Relaxed surfaces of Cs3Ga13As10 (R-3)

Miller indices refer to the conventional cell with roughly a = 15.3 Å, c = 18.7 Å. A slab's termination, or an adsorbate's site, needn't be the most stable one. Unless it was free, the lattice is the bulk crystal's, which may come from another functional.

A (21-31) slab (60 As, 18 Cs and 78 Ga atoms), relaxed in r2SCAN+rVV10:
156
Lattice="10.7974 0 0 0.0578 24.161 0 0 0 30.7604" pbc="T T F"
Cs 5.375 0.828 7.866
Cs 8.132 19.404 8.064
As 8.825 23.234 8.238
As 2.118 23.358 8.273
As 1.271 1.477 8.528
As 7.364 10.024 8.774
Ga 0.093 22.118 8.796
Ga 9.606 1.196 8.965
Cs 10.631 4.93 8.971
As 5.401 21.409 9.22
As 1.945 7.879 9.328
As 6.65 4.276 9.428
Ga 3.208 9.913 9.507
As 1.881 11.98 9.542
Ga 5.196 17.023 9.641
Ga 8.622 8.215 9.729
Ga 4.244 4.314 9.862
As 3.32 15.58 9.916
Ga 8.689 11.584 10.003
Ga 7.43 15.73 10.024
As 10.821 18.03 10.133
Ga 7.344 22.587 10.222
Ga 3.509 22.638 10.26
Ga 2.663 2.416 10.393
Ga 5.514 9.92 10.437
Ga 7.962 2.441 10.47
Ga 7.318 6.308 10.634
Ga 5.381 19.367 10.564
Ga 3.451 6.509 10.728
Ga 0.056 8.591 10.713
Ga 0.076 20.462 10.681
As 0.116 11.101 10.979
Ga 3.342 13.362 11.035
As 7.551 13.431 11.182
Ga 2.034 17.131 11.327
Ga 6.641 0.496 11.416
As 4.093 0.598 11.419
As 8.936 17.179 11.456
As 5.467 7.628 11.666
Ga 5.399 12.069 11.733
Ga 2.216 21.178 11.83
As 8.742 21.188 11.78
Cs 0.202 24.157 11.855
Ga 7.4 19.121 12.021
As 3.445 19.063 12.062
Ga 1.311 3.424 12.312
As 9.518 3.428 12.339
As 8.799 5.738 12.681
As 2.012 5.79 12.726
Ga 10.795 7.267 12.828
Cs 5.482 3.61 13.004
Cs 2.744 9.659 13.063
Cs 5.375 15.596 13.118
Cs 8.097 9.75 13.207
As 2.074 13.654 13.215
Ga 0.076 12.167 13.257
As 8.849 13.614 13.255
As 1.343 15.963 13.47
Ga 9.58 15.989 13.544
Ga 3.479 0.193 13.8
As 7.4 0.278 13.783
Ga 8.731 22.327 14.035
Cs 10.806 19.323 14.117
As 2.173 22.31 14.124
Ga 5.433 7.329 14.173
As 5.388 11.761 14.259
As 1.994 2.198 14.398
Ga 8.831 2.203 14.414
Ga 4.187 18.776 14.38
As 6.743 18.75 14.385
As 3.294 5.98 14.801
Ga 7.512 6.012 14.809
As 10.793 8.339 15.157
Ga 7.314 12.993 15.198
Ga 5.443 0.197 15.288
Ga 3.464 13.002 15.25
Ga 10.824 22.915 15.295
Ga 8.117 16.889 15.391
Ga 2.777 16.957 15.369
Ga 5.393 9.488 15.473
Ga 0.069 10.931 15.465
Ga 7.43 20.845 15.51
As 0.043 1.347 15.603
Ga 3.58 20.853 15.562
Ga 3.324 3.673 15.951
As 7.542 3.705 15.96
Ga 2.005 7.482 16.346
As 8.842 7.487 16.362
As 4.15 15.096 16.375
Ga 6.707 15.07 16.38
As 5.506 22.086 16.501
Ga 5.403 2.356 16.587
As 8.721 11.536 16.637
Cs 0.088 14.523 16.643
Ga 2.163 11.519 16.725
As 3.436 9.407 16.978
Ga 7.357 9.492 16.96
Ga 1.314 17.857 17.216
As 9.551 17.883 17.29
As 2.044 20.232 17.505
As 8.82 20.192 17.546
Ga 10.818 21.679 17.503
Cs 5.519 18.25 17.643
Cs 2.796 24.097 17.553
Cs 8.092 0.026 17.697
Cs 5.354 6.075 17.756
Ga 0.041 2.419 17.932
As 8.824 3.895 18.035
As 2.037 3.947 18.079
As 1.318 6.257 18.421
Ga 9.525 6.261 18.448
Ga 3.494 14.725 18.74
As 7.449 14.783 18.698
Cs 10.692 9.689 18.905
Ga 8.678 12.668 18.931
As 2.152 12.658 18.981
Ga 5.495 21.777 19.028
As 5.369 2.057 19.095
As 6.743 9.087 19.341
Ga 4.195 9.189 19.345
As 1.958 16.667 19.305
Ga 8.86 16.715 19.433
As 3.343 20.415 19.578
Ga 7.552 20.484 19.725
As 10.778 22.745 19.781
Ga 10.78 1.095 20.047
Ga 7.385 3.176 20.032
Ga 3.518 3.377 20.126
Ga 10.818 13.384 20.08
Ga 5.513 14.479 20.196
Ga 2.874 7.244 20.291
Ga 5.38 23.926 20.323
Ga 8.173 7.269 20.368
Ga 7.385 11.208 20.5
Ga 3.55 11.259 20.538
As 0.073 15.816 20.628
Ga 3.464 18.116 20.736
As 7.574 18.266 20.844
Ga 2.205 22.262 20.758
Ga 6.592 5.371 20.898
Ga 2.214 1.47 21.032
Ga 5.698 16.823 21.119
As 9.013 21.866 21.218
As 4.186 5.409 21.332
Ga 7.686 23.933 21.254
As 8.891 1.806 21.433
As 5.493 12.438 21.541
Cs 0.205 4.755 21.789
Ga 1.23 8.489 21.795
Ga 10.801 11.728 21.964
As 3.53 23.822 21.986
As 9.565 8.208 22.232
As 8.776 10.488 22.488
As 2.069 10.612 22.522
Cs 2.762 14.442 22.696
Cs 5.461 8.857 22.895

A (10-11) slab (20 As, 6 Cs and 26 Ga atoms), relaxed in r2SCAN+rVV10 with the first 20 atoms held:
52
Lattice="10.7974 0 0 0.0193 10.7974 0 0 0 27.1431" pbc="T T F"
Ga 3.468 7.355 11.64
Ga 7.317 7.393 11.589
As 8.754 5.468 12.22
Ga 2.137 5.398 12.25
Ga 2.775 0.062 13.514
Ga 4.162 2.13 13.492
As 6.731 2.109 13.477
Cs 10.762 2.751 13.489
Ga 6.713 8.725 13.547
Ga 8.1 10.793 13.526
Cs 0.112 8.104 13.551
As 4.144 8.747 13.563
As 2.121 5.387 14.819
Ga 8.737 5.457 14.79
Ga 7.406 3.5 15.399
Ga 3.558 3.462 15.45
Ga 3.514 7.31 15.489
As 7.451 7.437 15.526
Ga 1.329 0.057 15.591
As 9.553 0.067 15.647
Cs 8.167 5.652 8.224
As 10.746 3.372 9.36
As 8.806 1.996 9.961
Ga 0.047 7.654 10.008
As 5.363 6.839 10.132
As 2.128 8.919 10.082
As 8.784 8.852 10.08
Cs 5.48 10.675 10.445
Ga 1.7 2.17 10.455
Ga 5.527 4.561 10.778
Ga 0.064 5.341 10.908
Ga 9.457 0.02 11.395
As 3.474 3.42 11.536
Ga 7.57 3.411 11.534
As 1.293 10.757 11.465
Cs 5.439 0.052 15.983
Ga 0.022 5.672 16.151
Ga 5.52 6.671 16.843
As 2.032 2.046 16.932
As 8.844 2.001 16.948
As 5.463 4.13 16.896
As 1.999 8.847 16.905
Ga 8.908 8.836 16.991
Ga 0.014 3.465 17.337
As 0.098 7.559 17.758
Ga 5.358 2.403 18.613
Ga 7.408 1.039 18.711
Ga 3.524 9.73 18.701
Ga 5.629 8.298 18.753
As 3.17 1.381 19.004
Cs 2.734 5.478 18.974
As 7.705 9.508 19.053

A (01-12) slab (40 As, 12 Cs and 52 Ga atoms), relaxed in r2SCAN+rVV10:
104
Lattice="10.7974 0 0 0 15.2563 0 0 0 31.7359" pbc="T T F"
As 1.947 10.274 8.083
As 8.874 10.261 8.06
Ga 7.56 12.203 8.525
Ga 3.144 12.245 8.734
As 3.318 8.56 9.105
As 2.053 14.324 9.09
Ga 7.43 8.952 9.419
Ga 8.8 14.091 9.485
Ga 0.002 10.811 9.578
Cs 0.269 1.976 9.676
Cs 5.23 5.737 9.745
As 5.389 11.993 9.678
Ga 0.177 13.251 10.217
Ga 5.197 9.61 10.311
As 4.079 2.297 10.413
As 1.339 5.342 10.388
Ga 6.425 2.264 10.88
Ga 9.801 5.363 10.853
Ga 3.474 15.189 10.907
Ga 2.005 7.652 10.988
As 8.872 7.637 11.082
As 7.375 15.249 11.089
As 0 9.054 11.483
Ga 5.396 13.792 11.464
Ga 8.101 3.828 11.865
Ga 2.756 3.874 11.934
Cs 2.687 11.346 12.162
Cs 8.126 11.365 12.272
Ga 5.403 9.073 12.723
As 0.076 13.822 12.719
As 3.415 7.648 13.048
As 2.022 15.251 13.039
Ga 8.875 0.006 13.064
Ga 7.366 7.68 13.129
As 9.567 2.35 13.45
Ga 1.363 2.356 13.418
Ga 4.135 5.333 13.418
As 6.703 5.291 13.364
Ga 5.43 13.316 13.915
Cs 0.082 5.756 14.042
Ga 0.076 9.493 14.021
Cs 5.351 2.018 14.098
As 5.392 10.886 14.537
Ga 0.057 11.986 14.532
Ga 2.162 8.513 14.989
As 8.74 8.572 14.973
Ga 3.352 14.343 14.966
As 7.569 14.334 14.972
As 8.82 2.798 15.749
Ga 7.409 4.931 15.723
As 2.033 2.802 15.82
Ga 3.541 4.879 15.769
As 8.841 12.455 15.915
Ga 3.465 10.325 16.013
Ga 7.334 10.378 15.967
As 2.054 12.458 15.987
Ga 8.712 6.743 16.747
As 3.306 0.922 16.764
Ga 7.522 0.914 16.77
As 2.134 6.685 16.763
Ga 0.02 3.271 17.204
As 5.482 4.371 17.198
Cs 5.523 13.238 17.638
Ga 0.001 5.763 17.715
Cs 10.792 9.5 17.694
Ga 5.445 1.94 17.821
Ga 6.74 9.923 18.318
As 1.308 12.906 18.286
Ga 9.512 12.901 18.318
As 4.172 9.965 18.372
Ga 3.509 7.576 18.607
As 8.852 0.005 18.697
As 7.46 7.609 18.688
Ga 2 15.251 18.672
As 0.001 1.434 19.017
Ga 5.471 6.183 19.013
Cs 2.748 3.892 19.464
Cs 8.188 3.91 19.574
Ga 8.118 11.382 19.802
Ga 2.774 11.429 19.871
Ga 5.479 1.464 20.272
As 0.077 6.203 20.253
As 3.5 0.007 20.647
As 2.002 7.619 20.654
Ga 8.87 7.604 20.748
Ga 7.4 0.067 20.829
Ga 1.074 9.893 20.883
Ga 4.449 12.992 20.856
As 9.536 9.914 21.348
As 6.796 12.959 21.323
Ga 5.677 5.646 21.425
Ga 10.698 2.005 21.518
Cs 5.644 9.519 21.991
As 5.486 3.264 22.058
Cs 10.606 13.28 22.06
Ga 0.075 4.445 22.158
Ga 2.075 1.165 22.251
Ga 3.444 6.304 22.317
As 8.822 0.932 22.645
As 7.556 6.697 22.631
Ga 7.731 3.012 23.001
Ga 3.315 3.053 23.211
As 2.001 4.995 23.676
As 8.927 4.982 23.653

A (12-32) slab (60 As, 18 Cs and 78 Ga atoms), relaxed in r2SCAN+rVV10:
156
Lattice="15.2835 0 0 0.0272 18.6906 0 0 0 30.2137" pbc="T T F"
As 10.052 2.757 8.137
As 7.694 3.371 8.335
Cs 3.889 4.185 8.27
As 10.051 6.851 8.693
Ga 4.584 7.903 8.726
Ga 7.992 5.687 8.937
Ga 11.144 4.74 9.011
As 10.884 17.6 9.196
Cs 13.517 7.815 9.375
Cs 1.928 17.238 9.443
As 0.982 1.93 9.523
As 14.423 11.293 9.524
As 15.229 13.616 9.454
As 10.585 10.458 9.909
Ga 13.199 17.288 9.865
As 4.885 1.173 9.972
Ga 10.485 1.216 10.018
Ga 2.403 7.978 9.96
Ga 0.07 4.025 10.221
Ga 4.91 9.881 10.165
As 6.244 6.657 10.341
Ga 9.478 16.213 10.516
Ga 14.43 0.652 10.623
Ga 6.807 2.669 10.577
Ga 12.987 4.366 10.586
Ga 0.916 9.937 10.648
Ga 10.077 8.226 10.822
Ga 8.88 11.748 10.904
Ga 13.829 15.075 10.908
Ga 1.706 13.418 11.031
As 1.596 5.798 11.052
Ga 2.828 1.986 11.224
As 2.929 11.33 11.232
Ga 12.549 11.309 11.162
Ga 5.346 17.907 11.166
As 12.484 2.039 11.256
Ga 7.759 8.174 11.629
As 8.609 1.198 11.685
As 6.786 10.478 11.7
Ga 9.546 14.016 11.698
Cs 5.736 14.065 11.667
As 7.781 17.613 11.729
Ga 5.762 4.642 11.774
Cs 9.615 4.699 12.002
As 12.068 13.61 12.026
Ga 3.335 4.24 12.083
As 13.011 5.823 12.663
As 2.3 15.179 12.672
Ga 11.51 7.823 12.821
As 0.052 9.034 12.825
Ga 15.306 18.482 12.801
Ga 0.089 6.48 12.947
As 15.278 15.935 12.861
Cs 4.022 7.649 13.07
Cs 11.539 17.135 13.089
Ga 3.85 17.226 13.051
As 2.331 0.494 13.178
As 13.049 9.849 13.162
Ga 12.114 1.975 13.682
As 3.282 11.293 13.653
Cs 5.815 1.616 14.001
Ga 9.665 1.567 13.996
Ga 5.818 10.982 13.98
As 8.562 14.431 13.992
As 6.83 5.119 14.12
As 7.674 7.414 14.079
Ga 7.697 16.772 14.139
Cs 9.614 10.968 14.162
Ga 12.631 4.219 14.548
As 2.897 4.263 14.544
Ga 2.839 13.611 14.531
As 12.475 13.579 14.453
Ga 1.473 9.771 14.74
As 13.891 0.459 14.758
Ga 10.052 7.443 14.906
Ga 14.378 15.138 15.032
Ga 5.392 16.76 14.953
Ga 0.995 5.732 15.111
Ga 6.756 12.992 15.102
Ga 8.656 3.586 15.182
Ga 2.359 1.963 15.261
Ga 12.982 11.28 15.307
Ga 6.278 8.953 15.473
As 9.143 18.265 15.456
Ga 4.912 5.113 15.683
As 4.854 14.461 15.67
Ga 10.404 14.505 15.666
As 10.559 5.145 15.76
Ga 0.053 1.952 16.075
Cs 13.42 7.755 16.052
As 0.077 11.309 16.135
As 0.921 13.605 16.093
As 14.472 4.293 16.221
Ga 1.933 7.742 16.234
Cs 1.936 17.108 16.213
Ga 13.37 17.157 16.218
Ga 10.92 16.749 16.531
As 4.469 7.431 16.561
As 5.419 18.23 17.035
Cs 11.495 1.588 17.125
As 9.985 8.875 17.051
Cs 3.728 11.075 17.144
Ga 3.901 1.498 17.163
Ga 7.662 12.244 17.267
Ga 7.728 0.242 17.413
As 7.757 2.788 17.353
As 7.699 9.69 17.388
Ga 11.525 10.901 17.393
As 5.45 3.545 17.542
As 10.024 12.901 17.551
Ga 4.415 14.483 18.131
As 10.967 5.114 18.187
Cs 13.419 14.025 18.212
Ga 1.989 14.082 18.439
As 15.253 1.111 18.484
Cs 2.014 4.659 18.547
Ga 13.488 4.708 18.516
As 0.965 8.245 18.514
As 14.425 17.526 18.529
Ga 15.276 10.55 18.584
Ga 2.404 0.817 19.048
As 4.821 7.394 18.981
Ga 4.923 16.738 18.99
As 10.55 16.685 18.957
Ga 10.485 7.415 19.052
Ga 6.044 5.306 19.183
As 6.155 12.926 19.162
Ga 9.205 3.649 19.306
Ga 14.154 6.976 19.31
Ga 12.957 10.498 19.392
Ga 6.835 8.787 19.566
Ga 10.047 14.358 19.627
Ga 0.944 16.054 19.637
Ga 8.605 18.072 19.591
Ga 13.557 2.51 19.697
As 1.506 12.067 19.872
Ga 2.84 8.843 20.049
Ga 7.681 14.699 19.992
Ga 12.549 17.508 20.196
As 2.865 17.55 20.241
Ga 9.835 1.436 20.348
As 12.449 8.265 20.305
Ga 5.348 10.745 20.254
As 8.611 7.431 20.69
As 6.769 16.794 20.691
Cs 5.823 1.486 20.77
As 7.805 5.108 20.76
Cs 9.517 10.909 20.839
As 12.15 1.124 21.018
Ga 11.891 13.984 21.203
Ga 15.043 13.037 21.276
Ga 3.167 10.821 21.488
As 12.983 11.873 21.521
Cs 3.862 14.539 21.944
As 0.057 15.353 21.879
As 12.982 15.967 22.076

A (11-20) slab (40 As, 12 Cs and 52 Ga atoms), relaxed in r2SCAN+rVV10:
104
Lattice="10.7974 0 0 0.0386 15.2835 0 0 0 31.6795" pbc="T T F"
As 7.356 2.84 7.939
As 1.866 4.873 8.101
Ga 3.213 2.871 8.662
Ga 8.611 4.715 8.705
As 1.907 0.932 9.157
As 7.513 6.819 9.161
Ga 8.596 1.419 9.417
Ga 3.304 6.313 9.389
Ga 5.486 3.206 9.537
As 0.061 4.498 9.716
Cs 10.569 13.407 9.66
Cs 5.25 9.504 9.878
Ga 0.016 2.057 10.236
Ga 5.558 5.631 10.198
As 6.639 12.912 10.327
As 1.257 9.86 10.357
Ga 9.625 9.899 10.817
Ga 4.232 13.056 10.756
Ga 3.415 0.104 10.922
Ga 7.319 15.202 10.859
As 8.818 7.546 11.098
As 1.992 7.625 11.08
As 5.425 1.452 11.462
Ga 0.033 6.188 11.556
Ga 2.638 11.419 11.819
Ga 7.937 11.494 11.899
Cs 2.716 3.756 12.176
Cs 8.069 3.913 12.273
As 5.373 6.172 12.639
Ga 10.758 1.477 12.659
As 1.973 0.047 13.026
As 8.755 0 12.992
Ga 7.29 7.635 13.111
Ga 3.445 7.668 13.153
Ga 1.309 12.954 13.348
As 4.099 10.035 13.39
Ga 6.667 9.966 13.432
As 9.527 12.985 13.373
Ga 5.396 1.964 13.931
Ga 0.051 5.753 14.029
Cs 0.136 9.544 13.995
Cs 5.502 13.39 13.953
Ga 5.373 4.399 14.501
As 10.762 3.218 14.552
As 3.261 0.884 14.933
Ga 7.486 0.931 14.939
As 8.715 6.727 14.932
Ga 2.139 6.712 14.993
As 7.43 10.486 15.741
As 2.02 12.47 15.712
Ga 8.859 12.496 15.735
Ga 3.504 10.384 15.793
Ga 1.977 2.787 15.945
As 3.406 4.798 15.939
Ga 7.332 4.9 15.887
As 8.816 2.813 15.968
As 2.121 8.556 16.748
Ga 8.697 8.572 16.687
Ga 3.35 14.352 16.74
As 7.575 14.4 16.747
As 0.074 12.066 17.127
Ga 5.463 10.885 17.178
Cs 5.334 1.893 17.727
Cs 10.7 5.74 17.685
Ga 10.785 9.53 17.651
Ga 5.44 13.32 17.749
Ga 4.169 5.317 18.247
As 1.309 2.298 18.306
Ga 9.527 2.329 18.331
As 6.737 5.248 18.289
Ga 7.391 7.616 18.527
Ga 3.546 7.649 18.568
As 2.042 0 18.688
As 8.863 15.237 18.653
As 5.463 9.111 19.04
Ga 0.078 13.807 19.02
Cs 2.767 11.371 19.407
Cs 8.12 11.528 19.504
Ga 2.899 3.789 19.781
Ga 8.198 3.865 19.861
Ga 10.803 9.095 20.124
As 5.411 13.832 20.218
As 2.018 7.738 20.581
As 8.844 7.658 20.6
Ga 3.517 0.082 20.82
Ga 7.421 15.179 20.757
Ga 6.604 2.228 20.923
Ga 1.211 5.384 20.863
As 9.579 5.423 21.323
As 4.197 2.372 21.353
Ga 10.82 13.226 21.444
Ga 5.278 9.653 21.482
Cs 5.586 5.78 21.802
Cs 0.267 1.876 22.019
As 10.775 10.785 21.964
Ga 5.35 12.077 22.142
Ga 7.532 8.97 22.291
Ga 2.24 13.864 22.263
As 3.323 8.464 22.519
As 8.929 14.352 22.523
Ga 2.225 10.569 22.975
Ga 7.623 12.413 23.017
As 8.97 10.411 23.579
As 3.48 12.444 23.74

A (2-1-13) slab (60 As, 18 Cs and 78 Ga atoms), relaxed in r2SCAN+rVV10:
156
Lattice="10.7974 0 0 0.0193 24.1266 0 0 0 30.8558" pbc="T T F"
Cs 5.386 20.75 8.134
As 8.86 10.636 8.259
As 10.79 12.147 8.327
Cs 8.218 14.661 8.263
As 1.315 8.171 8.563
Ga 1.674 10.505 8.811
Cs 0.223 4.79 9.008
Ga 9.749 8.497 8.992
As 2.042 1.826 9.297
Ga 2.769 18.366 9.436
Ga 7.606 23.815 9.435
As 4.055 5.304 9.493
As 1.958 21.798 9.604
As 8.863 21.799 9.551
Ga 3.147 23.887 9.659
Ga 8.777 1.78 9.786
Ga 5.225 17.249 9.758
Ga 6.385 5.506 9.945
Ga 5.484 12.468 9.955
As 7.515 18.162 10.01
As 3.434 11.203 10.333
Ga 7.57 11.154 10.287
Ga 8.098 7.252 10.401
Ga 2.803 7.272 10.454
Ga 0.07 13.088 10.636
As 5.392 14.851 10.597
Ga 0.132 15.588 10.635
As 5.415 23.861 10.572
Ga 0.161 1.16 10.706
Ga 3.481 3.231 10.734
Ga 10.768 22.776 10.837
As 7.354 3.387 10.892
As 3.305 20.454 11.13
Ga 7.514 20.487 11.138
Ga 4.168 9.111 11.401
As 6.717 9.101 11.395
As 2.121 16.742 11.476
As 8.826 16.675 11.466
Ga 5.403 2.056 11.694
Ga 2.171 12.649 11.907
As 8.738 12.662 11.856
Ga 5.402 21.72 11.867
Cs 0.028 9.657 12.004
Ga 7.335 14.742 12.137
Ga 3.465 14.702 12.179
Ga 1.361 6.309 12.347
As 9.549 6.314 12.398
As 2.016 3.941 12.739
Ga 8.863 3.969 12.773
As 0.065 2.483 12.895
Cs 5.371 6.206 13.111
Cs 5.381 18.167 13.087
Ga 2.017 20.213 13.236
As 10.791 21.666 13.196
Cs 2.719 24.083 13.154
Cs 8.128 24.05 13.203
As 8.847 20.193 13.272
As 1.329 17.839 13.515
Ga 9.542 17.821 13.56
Ga 3.565 9.444 13.784
Ga 7.405 9.493 13.752
Ga 8.723 11.527 14.146
Ga 5.441 2.367 14.178
As 2.152 11.464 14.169
Cs 0.105 14.454 14.283
As 8.819 7.471 14.445
Ga 5.415 22.06 14.35
As 2.041 7.489 14.496
As 4.155 15.044 14.517
Ga 6.726 15.019 14.483
Ga 3.357 3.677 14.843
As 7.566 3.686 14.88
Ga 0.044 1.31 15.18
As 3.437 20.833 15.173
Ga 7.373 20.898 15.235
As 5.482 9.437 15.338
Ga 0.018 10.907 15.378
Ga 2.784 16.937 15.446
Ga 8.11 16.871 15.41
As 5.393 0.245 15.518
Ga 0.079 22.902 15.478
Ga 3.52 12.91 15.621
Ga 0.033 8.372 15.676
As 7.456 12.976 15.683
As 3.309 5.996 15.976
Ga 7.517 6.005 16.013
As 6.739 18.765 16.339
As 2.055 2.21 16.41
As 8.833 2.193 16.36
Ga 4.168 18.79 16.373
Ga 5.478 11.748 16.505
Cs 10.789 19.354 16.573
Ga 5.433 7.314 16.677
Ga 2.171 22.281 16.71
As 8.742 22.344 16.687
Ga 3.469 0.188 17.104
Ga 7.31 0.238 17.071
Ga 1.351 15.987 17.296
As 9.565 15.969 17.341
As 2.047 13.616 17.584
Ga 8.877 13.595 17.62
Cs 5.504 3.476 17.744
Cs 8.175 9.725 17.702
Cs 2.766 9.758 17.652
As 0.102 12.143 17.659
Cs 5.513 15.641 17.769
As 0.012 7.198 17.961
Ga 2.012 5.713 18.083
As 8.858 5.741 18.117
As 1.325 3.368 18.458
Ga 9.514 3.372 18.508
Ga 3.559 19.066 18.719
Ga 7.429 19.107 18.677
Cs 0.049 0.025 18.852
Ga 8.723 21.159 18.949
Ga 5.492 12.088 18.989
As 2.156 21.146 19
Ga 5.472 7.625 19.161
As 2.068 17.133 19.39
As 8.773 17.067 19.38
As 4.157 0.581 19.46
Ga 6.707 0.57 19.455
Ga 3.38 13.321 19.718
As 7.589 13.354 19.726
As 3.521 6.295 19.964
Ga 0.126 11.033 20.019
Ga 7.393 6.451 20.122
Ga 10.713 8.521 20.15
Ga 10.762 18.22 20.221
Ga 0.026 20.721 20.219
As 5.479 9.947 20.284
As 5.502 18.958 20.258
Ga 8.072 2.41 20.402
Ga 2.777 2.43 20.455
As 7.46 22.605 20.523
Ga 3.324 22.654 20.569
As 3.379 15.646 20.846
Ga 4.489 4.175 20.911
Ga 5.41 21.34 20.9
Ga 2.098 7.902 21.07
Ga 5.669 16.559 21.098
Ga 7.747 9.922 21.197
As 2.031 12.009 21.304
As 8.936 12.01 21.252
As 6.82 4.378 21.362
Ga 3.288 9.994 21.421
Ga 8.125 15.442 21.42
As 8.832 7.856 21.559
Cs 10.652 4.891 21.848
Ga 1.126 1.185 21.864
Ga 9.22 23.304 22.045
As 9.559 1.51 22.292
As 0.104 21.662 22.529
Cs 2.675 19.148 22.593
As 2.034 23.172 22.597
Cs 5.507 13.058 22.721

A (10-14) slab (60 As, 18 Cs and 78 Ga atoms), relaxed in r2SCAN+rVV10 with the first 64 atoms held:
156
Lattice="15.2563 0 0 0 18.6906 0 0 0 30.205" pbc="T T F"
Ga 5.26 8.847 12.605
As 9.943 18.228 12.583
Ga 11.47 1.51 12.846
Ga 7.565 0.182 12.9
Cs 3.841 1.45 12.917
As 7.65 2.741 12.915
As 7.607 9.645 12.875
Ga 3.787 10.876 12.944
Cs 11.415 10.936 12.873
Ga 7.692 12.204 12.89
Ga 9.996 3.539 13.186
As 5.314 12.848 13.207
Ga 4.362 5.005 13.706
As 10.891 14.396 13.756
Ga 1.87 4.638 13.955
As 0 10.464 14.029
Ga 13.34 13.93 14.027
Cs 1.972 13.988 13.955
Ga 0 1.099 14.084
Cs 13.387 4.669 14.058
Ga 14.379 8.152 14.083
As 0.927 17.481 14.126
Ga 4.873 16.598 14.448
As 4.805 7.314 14.536
As 10.429 7.349 14.549
Ga 10.32 16.701 14.485
As 6.219 3.545 14.727
Ga 9.061 12.916 14.785
As 12.92 1.09 14.942
Ga 2.31 10.491 14.912
As 0.948 6.664 15.11
Ga 8.527 8.871 15.076
Ga 14.358 15.968 15.129
As 6.68 18.175 15.095
As 9.964 5.058 15.263
Ga 5.318 14.348 15.293
Ga 13.824 11.923 15.42
As 1.409 2.604 15.478
Ga 12.565 8.138 15.72
As 2.823 17.525 15.669
As 12.455 17.49 15.656
Ga 2.755 8.241 15.757
Cs 9.497 1.48 16.147
Ga 7.628 5.05 16.121
As 6.701 7.359 16.079
Ga 8.506 16.687 16.122
Ga 5.758 1.511 16.25
Ga 9.544 10.909 16.178
As 7.628 14.375 16.176
Cs 5.656 10.851 16.25
As 11.993 10.443 16.449
Ga 3.267 1.143 16.499
Ga 12.888 2.61 17.019
As 2.315 11.991 16.998
As 15.235 3.408 17.29
Cs 3.787 4.699 17.288
Ga 0.063 5.966 17.305
Ga 15.193 12.635 17.315
Cs 11.469 13.903 17.332
Ga 3.842 13.963 17.261
As 0.022 15.194 17.33
Ga 11.415 4.639 17.359
As 12.942 6.611 17.622
Ga 2.368 15.992 17.6
As 0.204 15.695 8.281
Cs 3.792 16.798 8.312
Ga 13.136 15.3 8.552
As 12.945 0.468 8.7
Ga 15.108 18.05 8.845
Ga 11.604 17.191 8.937
Ga 9.426 10.75 9.083
Cs 9.459 1.512 9.288
As 3.251 1.884 9.255
Cs 5.648 10.968 9.431
As 7.626 16.709 9.457
As 8.535 4.986 9.633
Ga 12.008 10.951 9.609
Ga 5.545 1.522 9.947
As 2.833 13.468 9.979
As 12.515 13.448 10.126
As 13.971 9.706 10.234
Ga 2.746 3.985 10.315
Ga 6.986 14.541 10.294
Ga 1.491 0.466 10.356
Ga 12.545 4.17 10.437
Ga 7.6 7.074 10.377
As 5.227 7.4 10.528
As 14.283 5.759 10.612
Ga 0.966 15.031 10.588
Ga 9.812 16.691 10.564
Ga 6.756 3.617 10.715
As 8.677 12.777 10.677
Ga 12.935 1.778 10.806
As 2.391 11.276 10.911
Ga 6.226 18.024 10.989
As 9.08 8.869 11.069
As 4.838 5.086 11.253
As 10.366 5.093 11.273
Ga 4.731 14.306 11.315
Ga 10.465 14.398 11.304
Cs 1.783 7.845 11.359
As 15.242 1.912 11.734
Ga 0.719 4.3 11.698
Ga 0.009 11.238 11.66
As 14.372 13.568 11.682
Ga 1.898 17.091 11.736
Ga 13.347 7.799 11.756
As 4.347 16.66 12.031
Cs 13.308 17.051 12.012
Ga 10.896 7.391 12.061
Ga 11.989 17.448 18.144
Cs 9.577 7.788 18.193
As 3.281 8.179 18.174
Ga 9.537 17.041 18.449
Ga 6.909 1.849 18.507
As 7.642 4.237 18.471
Ga 5.73 7.748 18.469
As 8.512 11.271 18.523
Ga 7.62 13.601 18.545
Cs 5.846 16.994 18.846
As 12.519 1.056 18.932
Ga 12.419 10.441 18.901
Ga 2.897 10.533 18.89
As 2.79 1.062 18.952
As 13.805 15.97 19.136
Ga 1.402 6.815 19.216
As 5.237 13.563 19.294
Ga 9.95 4.371 19.399
Ga 0.872 2.531 19.49
As 14.207 12.062 19.528
As 8.602 0.39 19.593
Ga 13.072 8.148 19.641
Ga 6.662 9.808 19.617
As 2.401 17.439 19.677
Ga 10.34 1.978 19.768
Ga 6.137 5.683 19.849
Ga 0.028 17.765 19.828
Ga 4.882 2.164 19.89
Ga 0.642 10.298 19.911
As 8.913 15.133 19.971
As 10.37 11.391 20.079
As 4.796 11.372 20.226
Ga 2.083 4.627 20.258
As 14.349 1.163 20.572
Ga 10.877 13.888 20.596
As 0.003 8.131 20.748
Cs 1.98 13.871 20.774
As 4.377 4.264 20.95
Cs 13.425 4.637 20.917
Ga 13.458 14.09 21.122
Ga 11.281 7.648 21.268
Ga 7.777 6.789 21.36
As 9.939 5.68 21.505
Ga 9.748 9.539 21.653
Cs 3.836 8.041 21.893
As 7.425 9.144 21.924
